Relaxed point defects in SrBi2Ta2O9 (Cmc21)

Each is one defect in a periodic cell, named by the atoms that it adds and removes. Nearby atoms may have rearranged, and its site needn't be the most stable one. Unless it was free, the lattice is the bulk crystal's, which may come from another functional.

Fe in place of one Bi atom (Bi15FeO72Sr8Ta16, charge -1, atomic moments summing to 3.9 μB), loosely relaxed in r2SCAN:
112
Lattice="0 0 -11.1155 0 11.1052 -5.5578 12.5679 -2.7763 0" pbc="T T T"
O 10.493 8.383 -15.514
O 1.665 8.342 -15.42
O 6.255 8.457 -15.113
O 8.629 4.535 -14.12
O 3.931 7.34 -14.13
Ta 10.476 4.173 -14.014
O 0.007 6.675 -14.038
Ta 2.098 6.94 -14.009
Sr 0.009 9.741 -14.005
Bi 5.02 9.596 -13.556
Bi 7.493 6.768 -13.53
Bi 4.966 3.898 -13.397
O 10.435 2.687 -12.746
O 2.164 5.455 -12.729
O 10.436 8.233 -12.747
O 1.672 2.719 -12.635
O 10.876 5.493 -12.627
O 1.7 8.274 -12.631
O 6.268 8.24 -12.359
O 6.266 5.442 -12.311
O 6.185 2.586 -12.199
O 8.621 1.003 -11.324
O 12.555 1.638 -11.325
O 3.916 3.646 -11.255
O 8.633 6.55 -11.29
O 3.951 9.318 -11.317
Ta 2.106 9.709 -11.251
O 0.021 9.977 -11.34
Sr 12.547 -1.422 -11.216
Ta 10.473 1.369 -11.24
Ta 2.093 4.12 -11.227
Sr 0.01 6.923 -11.225
Ta 10.476 6.925 -11.241
Bi 5.03 7.157 -10.766
Bi 7.482 -1.132 -10.746
Bi 7.59 4.373 -10.696
Fe 5.16 1.872 -10.518
O 2.002 0.018 -9.954
O 10.443 2.839 -9.961
O 2.107 5.595 -9.954
O 10.486 8.39 -9.963
O 10.874 0.033 -9.852
O 1.609 2.805 -9.858
O 10.922 5.59 -9.865
O 1.697 8.361 -9.862
O 6.234 0.193 -9.576
O 6.293 8.451 -9.56
O 6.279 5.683 -9.544
O 6.463 2.97 -9.359
O 3.949 1.737 -8.84
O 8.671 4.626 -8.584
O 3.945 7.291 -8.563
Ta 10.449 -1.383 -8.457
O 8.618 -1.029 -8.546
O 0.007 1.15 -8.462
Ta 2.137 1.396 -8.507
O 12.566 3.888 -8.535
Ta 10.498 4.173 -8.457
Ta 2.105 6.939 -8.465
Sr -0.001 4.143 -8.415
Sr 0.007 9.721 -8.448
Bi 7.477 1.279 -8.047
Bi 5.09 4.062 -7.991
Bi 7.552 6.817 -7.96
Bi 5.02 9.552 -7.983
O 2.2 -0.079 -7.2
O 10.433 2.695 -7.18
O 2.113 5.474 -7.176
O 10.429 8.24 -7.192
O 10.835 -0.058 -7.061
O 1.806 2.709 -7.088
O 10.893 5.484 -7.069
O 1.681 8.26 -7.083
O 6.243 -0.067 -6.797
O 6.309 5.453 -6.794
O 6.255 8.203 -6.783
O 6.263 2.678 -6.731
O 0.013 4.371 -5.783
O 8.636 6.525 -5.779
O 12.551 7.164 -5.792
O 3.923 9.292 -5.761
O 8.621 1.004 -5.658
Sr 0.017 1.392 -5.693
Ta 10.451 1.364 -5.674
O 3.969 3.823 -5.703
Ta 2.123 4.143 -5.677
Sr 0.005 6.898 -5.659
Ta 10.479 6.918 -5.685
Ta 2.087 9.68 -5.685
Bi 7.536 -1.14 -5.205
Bi 5.004 1.598 -5.175
Bi 5.001 7.128 -5.188
Bi 7.522 4.34 -5.149
O 2.11 0.062 -4.402
O 10.507 2.845 -4.4
O 2.083 5.608 -4.388
O 10.91 0.033 -4.295
O 1.69 2.802 -4.303
O 10.892 5.586 -4.293
O 6.241 0.119 -4.006
O 6.279 5.688 -4.008
O 6.269 2.88 -3.929
O 8.634 -1.001 -3.049
O 0.004 1.124 -2.954
O 3.927 1.773 -2.992
Ta 10.464 -1.376 -2.91
Ta 2.081 1.386 -2.894
Sr 0.001 4.165 -2.889
Bi 7.468 1.247 -2.355
O 2.116 -0.099 -1.629
O 10.869 -0.065 -1.513
O 6.288 -0.181 -1.283

Fe in place of one Bi atom (Bi15FeO72Sr8Ta16, charge +1, atomic moments summing to 3.8 μB), loosely relaxed in r2SCAN:
112
Lattice="0 0 -11.1155 0 11.1052 -5.5578 12.5679 -2.7763 0" pbc="T T T"
O 10.505 8.381 -15.499
O 1.697 8.328 -15.419
O 6.21 8.543 -15.11
O 8.639 4.546 -14.101
O 3.941 7.358 -14.087
Ta 10.486 4.168 -14.012
O 0.031 6.658 -14.027
Ta 2.103 6.92 -13.991
Sr 0.013 9.723 -14.018
Bi 7.492 6.741 -13.5
Bi 4.904 9.503 -13.487
Bi 4.961 3.832 -13.347
O 10.484 2.684 -12.74
O 2.265 5.412 -12.724
O 10.418 8.258 -12.746
O 1.702 2.707 -12.639
O 10.883 5.501 -12.637
O 1.697 8.259 -12.624
O 6.281 5.369 -12.299
O 6.249 8.215 -12.334
O 6.081 2.446 -12.011
O 8.647 0.976 -11.372
O 0.06 4.407 -11.321
O 8.632 6.52 -11.294
Ta 10.483 6.934 -11.253
O 3.951 9.298 -11.321
O 0.02 9.986 -11.348
Sr 12.553 -1.442 -11.23
Ta 10.468 1.358 -11.248
Ta 2.068 4.098 -11.211
Sr 0.001 6.923 -11.224
Ta 2.095 9.703 -11.247
O 3.933 3.423 -11.118
Bi 7.374 -1.081 -10.795
Bi 7.622 4.428 -10.658
Bi 5.019 7.132 -10.717
Fe 5.152 2.02 -10.438
O 2.01 0.004 -9.966
O 10.465 2.824 -9.967
O 2.174 5.575 -9.963
O 10.456 8.388 -9.953
O 10.907 0.019 -9.864
O 10.918 5.592 -9.876
O 1.713 8.359 -9.863
O 6.125 0.477 -9.814
O 1.592 2.791 -9.85
O 6.296 8.471 -9.56
O 6.315 5.733 -9.512
O 6.327 3.075 -9.374
O 3.967 1.755 -9.022
O 8.597 -0.945 -8.558
O 8.667 4.6 -8.578
O 0.022 6.664 -8.562
O 3.959 7.279 -8.552
Ta 10.406 -1.359 -8.473
Ta 2.095 1.375 -8.52
Ta 10.508 4.177 -8.467
Ta 2.1 6.932 -8.463
O 0.071 1.138 -8.444
Sr 0.004 4.148 -8.418
Sr 0.007 9.717 -8.447
Bi 7.447 1.312 -7.97
Bi 4.961 9.519 -8.004
Bi 5.031 4.157 -7.859
Bi 7.568 6.843 -7.935
O 2.253 -0.096 -7.221
O 10.486 2.704 -7.19
O 2.128 5.456 -7.185
O 10.405 8.255 -7.18
O 10.87 -0.059 -7.087
O 1.889 2.692 -7.092
O 10.892 5.491 -7.081
O 1.685 8.241 -7.083
O 6.229 -0.097 -6.868
O 6.31 5.495 -6.753
O 6.256 8.221 -6.774
O 6.24 2.705 -6.707
O 8.613 1.032 -5.831
O 0.029 4.354 -5.789
O 12.549 7.145 -5.786
O 3.929 9.301 -5.805
Sr 0.018 1.402 -5.694
Ta 10.46 1.367 -5.698
O 3.994 3.871 -5.681
Ta 2.123 4.145 -5.664
O 8.639 6.502 -5.743
Sr 0.007 6.898 -5.658
Ta 10.485 6.914 -5.677
Ta 2.09 9.665 -5.687
Bi 7.502 -1.185 -5.272
Bi 4.995 7.157 -5.172
Bi 4.983 1.623 -5.125
Bi 7.532 4.379 -5.096
O 2.111 0.062 -4.416
O 10.493 2.828 -4.402
O 2.094 5.606 -4.385
O 10.878 0.036 -4.321
O 1.711 2.796 -4.309
O 10.903 5.567 -4.296
O 6.284 0.144 -4.083
O 6.257 5.711 -3.974
O 6.259 2.89 -3.836
O 12.56 -1.638 -2.974
O 8.637 -0.901 -3.032
O 3.934 1.741 -2.987
Ta 10.47 -1.374 -2.912
Ta 2.08 1.369 -2.893
Sr 0.006 4.147 -2.902
Bi 7.511 1.138 -2.423
O 2.083 -0.117 -1.646
O 10.905 -0.057 -1.523
O 6.285 -0.226 -1.39

Fe in place of one Bi atom (Bi15FeO72Sr8Ta16, charge +3, atomic moments summing to 3.7 μB), loosely relaxed in r2SCAN:
112
Lattice="0 0 -11.1155 0 11.1052 -5.5578 12.5679 -2.7763 0" pbc="T T T"
O 10.54 8.401 -15.496
O 1.69 8.349 -15.417
O 6.27 8.53 -15.184
O 8.631 4.554 -14.062
O 3.954 7.371 -14.114
Ta 10.481 4.16 -13.987
O 0.021 6.674 -14.04
Ta 2.088 6.95 -14.002
Sr 12.562 6.936 -14.019
Bi 7.537 6.731 -13.496
Bi 4.983 3.928 -13.449
Bi 4.94 9.472 -13.449
O 10.459 2.674 -12.731
O 2.228 5.452 -12.733
O 10.414 8.259 -12.747
O 1.731 2.728 -12.637
O 10.888 5.501 -12.628
O 1.701 8.283 -12.634
O 6.302 5.368 -12.313
O 6.267 8.183 -12.316
O 5.979 2.457 -12.08
O 0.027 10 -11.352
O 8.645 0.908 -11.313
O 0.051 4.416 -11.313
O 8.638 6.482 -11.3
O 3.965 9.277 -11.349
Sr 12.565 -1.432 -11.242
Ta 10.458 1.344 -11.227
Ta 2.039 4.152 -11.221
Sr 0.008 6.938 -11.216
Ta 10.506 6.948 -11.249
Ta 2.106 9.714 -11.242
O 3.944 3.619 -11.136
Bi 7.657 -1.645 -10.999
Bi 7.667 4.449 -10.733
Bi 5.011 7.095 -10.7
Fe 5.038 2.232 -10.509
O 5.498 0.569 -10.23
O 2.066 0.03 -9.972
O 10.465 2.833 -9.97
O 2.135 5.621 -9.959
O 10.444 8.398 -9.951
O 1.632 2.814 -9.852
O 10.909 5.608 -9.869
O 1.72 8.384 -9.861
O 10.935 0.021 -9.847
O 6.251 3.002 -9.536
O 6.321 5.663 -9.528
O 6.297 8.41 -9.529
O 3.985 1.897 -9.056
O 8.572 -0.994 -8.622
O 8.639 4.556 -8.613
Ta 10.377 -1.352 -8.474
Ta 2.028 1.368 -8.506
Ta 10.509 4.172 -8.473
O 0.001 6.698 -8.54
Ta 2.1 6.957 -8.453
O 3.963 7.322 -8.517
O 0.1 1.134 -8.433
Sr 0.012 4.172 -8.424
Sr 0.003 9.728 -8.436
Bi 7.6 6.732 -7.991
Bi 4.971 9.501 -7.921
Bi 7.578 1.251 -7.797
Bi 5.029 4.121 -7.79
O 2.302 -0.077 -7.226
O 10.471 2.706 -7.2
O 2.119 5.472 -7.183
O 10.455 8.274 -7.169
O 10.852 -0.06 -7.093
O 1.889 2.714 -7.093
O 10.824 5.506 -7.072
O 1.662 8.262 -7.087
O 6.266 -0.119 -6.818
O 6.32 8.157 -6.774
O 6.308 2.711 -6.723
O 6.328 5.474 -6.737
O 8.614 1.071 -5.891
O 0 4.363 -5.79
O 12.564 7.148 -5.771
O 3.916 9.205 -5.834
Sr 0.013 1.413 -5.675
Ta 10.516 1.389 -5.685
O 4.009 3.89 -5.704
Ta 2.134 4.156 -5.666
O 8.605 6.692 -5.71
Sr 0.002 6.924 -5.659
Ta 10.491 6.913 -5.664
Ta 2.095 9.678 -5.688
Bi 7.491 -1.238 -5.144
Bi 5.018 1.567 -5.067
Bi 7.541 4.349 -5.063
Bi 4.969 7.106 -5.142
O 2.129 0.08 -4.426
O 10.477 2.838 -4.402
O 2.096 5.621 -4.393
O 10.837 0.045 -4.316
O 1.71 2.821 -4.313
O 10.868 5.571 -4.293
O 6.272 0.104 -3.966
O 6.276 2.916 -3.873
O 6.246 5.678 -3.936
O 0.006 1.161 -2.986
O 3.944 1.774 -3.032
Ta 10.484 -1.372 -2.893
O 8.625 -0.941 -2.932
Ta 2.091 1.387 -2.894
Sr 0.011 4.158 -2.89
Bi 7.515 1.088 -2.212
O 2.109 -0.102 -1.648
O 10.918 -0.045 -1.517
O 6.385 -0.356 -1.146

Fe in place of one Bi atom (Bi15FeO72Sr8Ta16, atomic moments summing to 4.8 μB), loosely relaxed in r2SCAN:
112
Lattice="0 0 -11.1155 0 11.1052 -5.5578 12.5679 -2.7763 0" pbc="T T T"
O 10.473 8.389 -15.513
O 1.678 8.337 -15.422
O 6.252 8.488 -15.098
O 8.626 4.542 -14.107
O 3.933 7.36 -14.104
Ta 10.475 4.172 -14.015
O 0.014 6.665 -14.045
Ta 2.096 6.933 -14.003
Sr 0.011 9.734 -14.015
Bi 7.482 6.766 -13.527
Bi 4.963 9.541 -13.507
Bi 4.965 3.86 -13.36
O 10.447 2.686 -12.752
O 10.418 8.242 -12.751
O 2.2 5.437 -12.73
O 1.684 2.716 -12.641
O 10.877 5.496 -12.633
O 1.692 8.268 -12.631
O 6.268 5.42 -12.302
O 6.257 8.222 -12.34
O 6.155 2.519 -12.142
O 8.631 0.985 -11.353
O 0.003 4.407 -11.329
O 8.631 6.533 -11.283
O 3.949 9.316 -11.342
Ta 2.097 9.709 -11.255
O 0.017 9.981 -11.348
Sr 12.546 -1.424 -11.223
Ta 10.477 1.369 -11.245
O 3.925 3.557 -11.206
Ta 2.099 4.106 -11.222
Sr 0.007 6.917 -11.226
Ta 10.482 6.93 -11.248
Bi 7.459 -1.121 -10.764
Bi 7.622 4.435 -10.699
Bi 5.03 7.13 -10.737
Fe 5.286 1.896 -10.418
O 2.004 0.017 -9.96
O 10.446 2.84 -9.97
O 2.128 5.587 -9.962
O 10.478 8.39 -9.964
O 10.879 0.031 -9.86
O 1.599 2.799 -9.86
O 10.92 5.593 -9.872
O 1.708 8.363 -9.867
O 6.212 0.311 -9.683
O 6.29 8.455 -9.552
O 6.299 5.706 -9.534
O 6.389 3.017 -9.403
O 3.951 1.753 -8.918
O 8.663 4.621 -8.586
O 3.95 7.281 -8.556
Ta 10.445 -1.372 -8.463
O 8.612 -0.964 -8.538
O 0.013 1.143 -8.47
Ta 2.125 1.393 -8.519
Ta 10.498 4.177 -8.466
O 0.005 6.67 -8.546
Ta 2.101 6.938 -8.467
Sr 0.003 4.15 -8.43
Sr 0.004 9.721 -8.447
Bi 7.516 1.248 -7.95
Bi 4.997 9.542 -7.977
Bi 5.048 4.093 -7.897
Bi 7.556 6.817 -7.942
O 2.211 -0.079 -7.213
O 10.452 2.697 -7.195
O 2.116 5.466 -7.185
O 10.424 8.243 -7.191
O 10.863 -0.055 -7.073
O 1.819 2.705 -7.096
O 10.886 5.489 -7.075
O 1.683 8.255 -7.085
O 6.244 -0.091 -6.814
O 6.298 5.47 -6.768
O 6.262 8.216 -6.771
O 6.26 2.686 -6.725
O 8.613 1.017 -5.783
O 0.014 4.375 -5.781
O 8.629 6.522 -5.766
O 12.547 7.159 -5.782
O 3.925 9.302 -5.774
Sr 0.017 1.393 -5.695
Ta 10.463 1.369 -5.688
O 3.976 3.84 -5.731
Ta 2.114 4.146 -5.676
Sr 0.001 6.909 -5.661
Ta 10.475 6.917 -5.682
Ta 2.085 9.675 -5.686
Bi 7.526 -1.188 -5.201
Bi 5.006 7.148 -5.178
Bi 5.009 1.595 -5.142
Bi 7.525 4.352 -5.119
O 2.112 0.062 -4.412
O 10.485 2.842 -4.41
O 2.102 5.609 -4.392
O 10.879 0.039 -4.308
O 1.702 2.804 -4.31
O 10.889 5.582 -4.295
O 6.259 0.119 -4.023
O 6.267 5.7 -3.989
O 6.266 2.885 -3.899
O 8.624 -0.99 -3.042
O 0 1.136 -2.971
O 3.93 1.756 -2.995
Ta 10.462 -1.377 -2.911
Ta 2.078 1.378 -2.897
Sr 12.566 1.378 -2.888
Bi 7.481 1.225 -2.355
O 2.099 -0.105 -1.638
O 10.875 -0.065 -1.523
O 6.282 -0.193 -1.304

Fe in place of one Bi atom (Bi15FeO72Sr8Ta16, charge +2, atomic moments summing to 2.9 μB), relaxed in r2SCAN:
112
Lattice="0 0 -11.1155 0 11.1052 -5.5578 12.5679 -2.7763 0" pbc="T T T"
O 10.494 8.379 -15.491
O 1.709 8.33 -15.419
O 6.194 8.582 -15.112
O 8.639 4.561 -14.103
O 3.943 7.37 -14.078
Ta 10.489 4.169 -14.011
O 0.034 6.66 -14.032
Ta 2.101 6.919 -13.985
Sr 0.016 9.724 -14.025
Bi 7.491 6.758 -13.521
Bi 4.883 9.496 -13.471
Bi 4.961 3.815 -13.332
O 10.487 2.687 -12.737
O 2.274 5.415 -12.722
O 10.404 8.262 -12.739
O 1.725 2.709 -12.64
O 10.886 5.502 -12.639
O 1.696 8.262 -12.624
O 6.301 5.364 -12.318
O 6.241 8.209 -12.322
O 6.057 2.42 -11.987
O 8.645 0.963 -11.385
O 0.075 4.402 -11.321
O 8.636 6.487 -11.295
Ta 10.508 6.939 -11.255
O 3.954 9.283 -11.305
O 0.011 9.982 -11.343
Sr 12.556 -1.443 -11.23
Ta 10.463 1.353 -11.249
Ta 2.07 4.097 -11.206
Sr 0.002 6.916 -11.223
Ta 2.099 9.701 -11.246
O 3.95 3.413 -11.09
Bi 7.359 -1.086 -10.828
Bi 7.667 4.494 -10.716
Bi 5.004 7.1 -10.699
Fe 5.186 2.059 -10.403
O 2.025 0.009 -9.965
O 10.477 2.816 -9.966
O 2.18 5.574 -9.96
O 10.911 0.014 -9.868
O 6.057 0.552 -9.885
O 1.59 2.787 -9.85
O 10.908 5.587 -9.878
O 1.711 8.359 -9.863
O 10.449 8.382 -9.948
O 6.295 8.445 -9.554
O 6.237 3.055 -9.473
O 6.332 5.703 -9.521
O 3.97 1.791 -9.011
O 8.65 4.563 -8.589
O 0.024 6.668 -8.558
Ta 10.402 -1.354 -8.474
O 8.597 -0.914 -8.541
Ta 2.093 1.377 -8.516
Ta 10.502 4.174 -8.469
Ta 2.095 6.935 -8.463
O 3.964 7.278 -8.546
O 0.078 1.133 -8.439
Sr 0.004 4.151 -8.43
Sr 0.005 9.713 -8.442
Bi 4.952 9.513 -8.002
Bi 7.508 1.271 -7.882
Bi 7.557 6.826 -7.923
Bi 4.963 4.153 -7.773
O 2.26 -0.099 -7.216
O 10.492 2.705 -7.191
O 2.137 5.454 -7.187
O 10.405 8.26 -7.173
O 10.88 -0.056 -7.09
O 1.89 2.696 -7.089
O 10.876 5.495 -7.087
O 1.689 8.243 -7.083
O 6.249 -0.117 -6.86
O 6.277 8.243 -6.757
O 6.243 2.709 -6.731
O 6.273 5.51 -6.737
O 8.614 1.046 -5.887
O 0.028 4.362 -5.789
O 12.547 7.142 -5.779
O 3.932 9.311 -5.826
Sr 0.023 1.399 -5.701
Ta 10.484 1.37 -5.698
O 3.996 3.886 -5.704
Ta 2.102 4.15 -5.661
O 8.631 6.499 -5.74
Sr 0.006 6.913 -5.661
Ta 10.482 6.914 -5.674
Ta 2.091 9.668 -5.683
Bi 7.492 -1.244 -5.268
Bi 4.985 7.178 -5.163
Bi 4.989 1.604 -5.111
Bi 7.532 4.398 -5.081
O 2.105 0.06 -4.417
O 10.485 2.823 -4.401
O 2.096 5.605 -4.382
O 10.87 0.036 -4.327
O 1.716 2.799 -4.31
O 10.901 5.563 -4.299
O 6.302 0.132 -4.097
O 6.254 5.734 -3.971
O 6.253 2.892 -3.834
O 12.558 -1.631 -2.978
O 8.639 -0.894 -3.022
O 3.94 1.731 -3.001
Ta 10.479 -1.377 -2.908
Ta 2.08 1.365 -2.893
Sr 0.01 4.146 -2.891
Bi 7.549 1.109 -2.452
O 2.075 -0.115 -1.647
O 10.913 -0.053 -1.527
O 6.294 -0.224 -1.412

Cr in place of one Bi atom (Bi15CrO72Sr8Ta16, charge +3), loosely relaxed in r2SCAN:
112
Lattice="0 0 -11.1155 0 11.1052 -5.5578 12.5679 -2.7763 0" pbc="T T T"
O 10.491 8.402 -15.494
O 1.701 8.344 -15.424
O 6.22 8.576 -15.142
O 8.631 4.572 -14.102
O 3.945 7.378 -14.089
Ta 10.486 4.17 -14
O 0.018 6.681 -14.041
Ta 2.088 6.941 -13.991
Sr 0.003 9.713 -14.03
Bi 7.497 6.74 -13.523
Bi 4.907 9.476 -13.453
Bi 4.923 3.859 -13.344
O 10.437 2.683 -12.748
O 2.217 5.437 -12.74
O 10.407 8.259 -12.75
O 1.708 2.72 -12.643
O 10.881 5.501 -12.635
O 1.694 8.282 -12.631
O 6.315 5.335 -12.322
O 6.245 8.184 -12.316
O 5.872 2.32 -11.957
O 8.644 0.898 -11.394
O 0.014 9.999 -11.355
O 0.003 4.409 -11.327
O 8.64 6.483 -11.289
Ta 10.533 6.952 -11.254
O 3.96 9.282 -11.32
Sr 12.545 -1.423 -11.245
Ta 10.467 1.363 -11.238
Ta 2.093 4.118 -11.21
Sr 0.009 6.915 -11.22
Ta 2.111 9.715 -11.246
O 3.93 3.603 -11.13
Bi 7.498 -1.355 -10.94
Bi 7.732 4.543 -10.719
Bi 5.005 7.063 -10.687
Cr 5.305 1.987 -10.338
O 2.027 0.021 -9.975
O 6.021 0.536 -10.015
O 10.428 2.834 -9.967
O 2.105 5.613 -9.967
O 10.445 8.395 -9.96
O 10.896 0.014 -9.852
O 1.582 2.808 -9.861
O 10.912 5.599 -9.881
O 1.712 8.383 -9.862
O 6.276 2.996 -9.471
O 6.335 5.675 -9.53
O 6.284 8.417 -9.54
O 3.969 1.814 -9.224
O 8.652 4.614 -8.591
Ta 10.365 -1.345 -8.469
O 8.564 -0.932 -8.528
Ta 2.022 1.374 -8.524
Sr -0.001 4.176 -8.452
Ta 10.508 4.183 -8.463
O -0.001 6.694 -8.542
Ta 2.091 6.945 -8.467
O 3.964 7.275 -8.542
O 0.098 1.137 -8.427
Sr 0.003 9.719 -8.434
Bi 4.96 9.5 -7.98
Bi 7.585 6.774 -7.93
Bi 7.597 1.238 -7.773
Bi 4.99 4.145 -7.718
O 2.287 -0.078 -7.23
O 10.466 2.704 -7.202
O 2.126 5.466 -7.195
O 10.402 8.269 -7.178
O 10.876 -0.058 -7.094
O 1.936 2.711 -7.107
O 10.857 5.507 -7.078
O 1.681 8.255 -7.087
O 6.26 -0.123 -6.832
O 6.268 2.698 -6.707
O 6.274 5.51 -6.727
O 6.304 8.217 -6.742
O 8.627 1.048 -5.869
O 0.021 4.367 -5.813
O 12.543 7.155 -5.777
O 3.93 9.296 -5.831
Sr 0.028 1.41 -5.687
Ta 10.529 1.383 -5.687
O 4.009 3.939 -5.703
Ta 2.112 4.167 -5.663
O 8.615 6.555 -5.74
Sr 0.003 6.933 -5.66
Ta 10.478 6.919 -5.666
Ta 2.09 9.676 -5.692
Bi 7.476 -1.289 -5.226
Bi 5.014 1.579 -5.067
Bi 4.973 7.154 -5.15
Bi 7.524 4.367 -5.041
O 2.111 0.081 -4.429
O 10.489 2.837 -4.411
O 2.084 5.623 -4.394
O 10.875 0.049 -4.325
O 1.714 2.82 -4.318
O 10.881 5.577 -4.297
O 6.293 0.102 -4.051
O 6.241 5.726 -3.957
O 6.257 2.898 -3.818
O 12.555 -1.627 -2.99
O 8.639 -0.892 -3.021
O 3.936 1.749 -3.004
Ta 10.497 -1.374 -2.903
Ta 2.08 1.38 -2.89
Sr 0.012 4.164 -2.865
Bi 7.595 1.049 -2.401
O 2.078 -0.107 -1.657
O 10.9 -0.055 -1.532
O 6.364 -0.306 -1.351

Cr in place of one Bi atom (Bi15CrO72Sr8Ta16, charge +1, atomic moments summing to 1.8 μB), loosely relaxed in r2SCAN:
112
Lattice="0 0 -11.1155 0 11.1052 -5.5578 12.5679 -2.7763 0" pbc="T T T"
O 10.504 8.385 -15.499
O 1.682 8.324 -15.426
O 6.232 8.527 -15.095
O 8.637 4.547 -14.121
O 3.934 7.371 -14.084
Ta 10.489 4.168 -14.012
O 0.022 6.665 -14.033
Ta 2.098 6.929 -13.993
Sr 0.008 9.73 -14.023
Bi 7.483 6.77 -13.529
Bi 4.94 9.525 -13.489
Bi 4.955 3.848 -13.351
O 10.462 2.686 -12.75
O 2.23 5.43 -12.723
O 10.412 8.245 -12.747
O 1.727 2.715 -12.638
O 10.88 5.496 -12.635
O 1.686 8.27 -12.628
O 6.294 5.374 -12.32
O 6.253 8.21 -12.332
O 6.003 2.377 -12.084
O 8.648 0.972 -11.385
O 0.022 4.398 -11.329
O 8.637 6.494 -11.273
O 3.952 9.299 -11.324
Ta 2.1 9.702 -11.251
O 0.011 9.987 -11.348
Sr 12.551 -1.43 -11.236
Ta 10.486 1.365 -11.247
Ta 2.109 4.101 -11.21
Sr 0.008 6.908 -11.224
Ta 10.507 6.934 -11.246
O 3.954 3.558 -11.101
Bi 7.429 -1.079 -10.759
Bi 7.667 4.521 -10.687
Bi 5.019 7.128 -10.717
Cr 5.243 2.013 -10.405
O 1.944 -0.01 -9.962
O 10.452 2.832 -9.972
O 2.116 5.588 -9.96
O 10.467 8.39 -9.959
O 10.888 0.02 -9.859
O 1.592 2.795 -9.861
O 10.92 5.588 -9.874
O 1.705 8.363 -9.865
O 6.22 0.447 -9.741
O 6.288 3.012 -9.451
O 6.314 5.719 -9.514
O 6.288 8.461 -9.549
O 3.94 1.658 -9.124
O 8.655 4.6 -8.599
O 3.952 7.264 -8.56
Ta 10.424 -1.365 -8.462
O 8.604 -0.951 -8.53
Ta 2.095 1.37 -8.533
Ta 10.502 4.17 -8.461
O 0.001 6.666 -8.543
Ta 2.094 6.934 -8.469
O 0.054 1.154 -8.434
Sr 0.008 4.146 -8.431
Sr 12.566 6.942 -8.444
Bi 7.504 1.26 -7.952
Bi 4.976 9.524 -7.979
Bi 7.564 6.847 -7.921
Bi 5.006 4.168 -7.804
O 2.243 -0.091 -7.221
O 10.456 2.692 -7.193
O 2.129 5.463 -7.189
O 10.404 8.254 -7.186
O 10.864 -0.058 -7.077
O 1.915 2.693 -7.108
O 10.866 5.486 -7.077
O 1.681 8.248 -7.089
O 6.257 -0.102 -6.835
O 6.234 2.695 -6.761
O 6.247 8.205 -6.766
O 6.292 5.498 -6.746
O 8.615 1.018 -5.777
O 0.037 4.355 -5.808
O 12.537 7.144 -5.81
O 3.922 9.31 -5.782
Sr 0.026 1.403 -5.696
Ta 10.462 1.363 -5.685
O 3.998 3.901 -5.719
Sr 12.566 4.125 -5.663
Ta 2.11 4.152 -5.668
O 8.626 6.518 -5.748
Ta 10.478 6.918 -5.679
Ta 2.078 9.663 -5.69
Bi 7.517 -1.191 -5.228
Bi 4.991 7.169 -5.162
Bi 5 1.607 -5.126
Bi 7.538 4.373 -5.086
O 2.105 0.061 -4.418
O 10.508 2.835 -4.41
O 2.095 5.603 -4.383
O 10.899 0.038 -4.314
O 1.714 2.8 -4.317
O 10.898 5.576 -4.299
O 6.267 0.132 -4.052
O 6.264 5.72 -3.977
O 6.254 2.905 -3.868
O 8.635 -0.92 -3.04
O 0.003 1.14 -2.965
O 3.933 1.747 -3.022
Ta 10.468 -1.37 -2.91
Ta 2.082 1.368 -2.895
Sr 0.015 4.15 -2.881
Bi 7.496 1.154 -2.377
O 2.101 -0.111 -1.643
O 10.896 -0.063 -1.526
O 6.307 -0.254 -1.35
